Relaxed crystal structures

SiI2Cl (C2/m), relaxed in rev-vdW-DF2:
{"group": "C2/m", "cell": {"a": 6.551, "b": 12.752, "c": 7.271, "beta": 99.02}, "sites": [["Si", "4i", 0.048, 0, 0.1622], ["I", "8j", 0.2523, 0.1585, 0.2526], ["Cl", "4i", 0.2209, 0, 0.723]]}

SiI3 (R-3), relaxed in rev-vdW-DF2:
{"group": "R-3", "cell": {"a": 7.144, "c": 22.086}, "sites": [["Si", "6c", 0, 0, 0.0531], ["I", "18f", 0.3266, 0.3321, 0.0863]]}

SiICl (P-1), relaxed in rev-vdW-DF2:
{"group": "P-1", "cell": {"a": 5.951, "b": 5.042, "c": 6.56, "alpha": 93.84, "beta": 105.97, "gamma": 85.67}, "sites": [["Si", "2i", 0.3354, 0.0117, 0.0827], ["I", "2i", 0.9433, 0.248, 0.2347], ["Cl", "2i", 0.4447, 0.7172, 0.3101]]}

SiI2 (P-3m1), relaxed in rev-vdW-DF2:
{"group": "P-3m1", "cell": {"a": 4.163, "c": 6.803}, "sites": [["Si", "1a", 0, 0, 0], ["I", "2d", "1/3", "2/3", 0.2538]]}

SiI2 (P-1), relaxed in rev-vdW-DF2:
{"group": "P-1", "cell": {"a": 5.922, "b": 6.156, "c": 6.5, "alpha": 101.74, "beta": 104.61, "gamma": 88.1}, "sites": [["Si", "2i", 0.3398, -0.0004, 0.0898], ["I", "2i", 0.9556, 0.1932, 0.267], ["I", "2i", 0.4469, 0.6812, 0.2878]]}

SiI2 (P-1), relaxed in r2SCAN+rVV10:
{"group": "P-1", "cell": {"a": 5.911, "b": 6.195, "c": 6.592, "alpha": 100.82, "beta": 104.49, "gamma": 88.12}, "sites": [["Si", "2i", 0.3396, -0.0111, 0.0798], ["I", "2i", 0.9545, 0.1914, 0.2612], ["I", "2i", 0.4486, 0.6849, 0.286]]}

Si3I8 (C2), relaxed in rev-vdW-DF2:
{"group": "C2", "cell": {"a": 13.343, "b": 5.985, "c": 11.886, "beta": 115.23}, "sites": [["Si", "4c", 0.1082, 0.04, 0.1621], ["Si", "2b", 0, 0.2795, 0.5], ["I", "4c", 0.1181, 0.0059, 0.9333], ["I", "4c", 0.1326, 0.4697, 0.178], ["I", "4c", 0.1299, 0.0399, 0.455], ["I", "4c", 0.1036, 0.5191, 0.6812]]}

Si3I6Cl2 (C2), relaxed in rev-vdW-DF2:
{"group": "C2", "cell": {"a": 12.861, "b": 5.924, "c": 11.997, "beta": 114.44}, "sites": [["Si", "4c", 0.1129, 0.04, 0.1582], ["Si", "2b", 0, 0.2078, 0.5], ["I", "4c", 0.1167, 0.012, 0.9273], ["I", "4c", 0.1328, 0.4724, 0.1864], ["I", "4c", 0.1237, -0.0351, 0.4411], ["Cl", "4c", 0.0957, 0.4122, 0.6441]]}

Si3I4Cl4 (C2), relaxed in rev-vdW-DF2:
{"group": "C2", "cell": {"a": 13.07, "b": 5.895, "c": 11.425, "beta": 115.81}, "sites": [["Si", "4c", 0.1131, 0.04, 0.1669], ["Si", "2b", 0, 0.2744, 0.5], ["I", "4c", 0.1183, 0.0091, 0.9292], ["I", "4c", 0.1356, 0.473, 0.1931], ["Cl", "4c", 0.1079, 0.0698, 0.4618], ["Cl", "4c", 0.0898, 0.4777, 0.6555]]}

Si3I6Cl2 (C2), relaxed in rev-vdW-DF2:
{"group": "C2", "cell": {"a": 12.74, "b": 6.016, "c": 11.907, "beta": 116.71}, "sites": [["Si", "4c", 0.1642, 0.04, 0.0338], ["Si", "2b", 0, 0.3362, 0.5], ["Cl", "4c", 0.0063, 0.0389, 0.8552], ["I", "4c", 0.1812, 0.5499, 0.0721], ["I", "4c", 0.1686, 0.102, 0.5292], ["I", "4c", 0.0486, 0.5735, 0.6855]]}

Si3I6Cl2 (C2), relaxed in rev-vdW-DF2:
{"group": "C2", "cell": {"a": 13.124, "b": 5.982, "c": 11.772, "beta": 118.11}, "sites": [["Si", "4c", 0.1189, 0.06, 0.1734], ["Si", "2b", 0, 0.3449, 0.5], ["I", "4c", 0.1217, 0.0038, 0.9409], ["Cl", "4c", 0.1214, 0.4162, 0.166], ["I", "4c", 0.152, 0.1059, 0.4963], ["I", "4c", 0.0803, 0.5797, 0.6948]]}

Si3I3Cl5 (P1), relaxed in rev-vdW-DF2:
{"group": "P1", "cell": {"a": 7.025, "b": 5.8, "c": 11.257, "alpha": 90.49, "beta": 114.3, "gamma": 112.88}, "sites": [["Si", "1a", 0.229, 0.1545, 0.167], ["Si", "1a", 0.7521, 0.953, 0.8238], ["Si", "1a", 0.0018, 0.3463, 0.5121], ["I", "1a", 0.2279, 0.1326, 0.9237], ["I", "1a", 0.76, 0.8977, 0.0705], ["I", "1a", 0.2701, 0.6163, 0.1934], ["Cl", "1a", 0.735, 0.3115, 0.8232], ["Cl", "1a", 0.2547, 0.2693, 0.5014], ["Cl", "1a", 0.7662, 1.0209, 0.5289], ["Cl", "1a", 0.141, 0.6266, 0.6737], ["Cl", "1a", 0.8408, 0.4662, 0.3461]]}

Si3I3Cl5 (P1), relaxed in r2SCAN+D4:
{"group": "P1", "cell": {"a": 7.142, "b": 5.926, "c": 11.374, "alpha": 90.48, "beta": 114.59, "gamma": 113.36}, "sites": [["Si", "1a", 0.225, 0.16, 0.164], ["Si", "1a", 0.7496, 0.9446, 0.8234], ["Si", "1a", 0.0015, 0.352, 0.5131], ["I", "1a", 0.2184, 0.1277, 0.9236], ["I", "1a", 0.7631, 0.8986, 0.0673], ["I", "1a", 0.266, 0.6043, 0.1902], ["Cl", "1a", 0.7275, 0.2876, 0.8184], ["Cl", "1a", 0.2536, 0.287, 0.505], ["Cl", "1a", 0.7713, 0.0304, 0.5272], ["Cl", "1a", 0.1341, 0.6239, 0.6725], ["Cl", "1a", 0.8433, 0.4652, 0.3488]]}
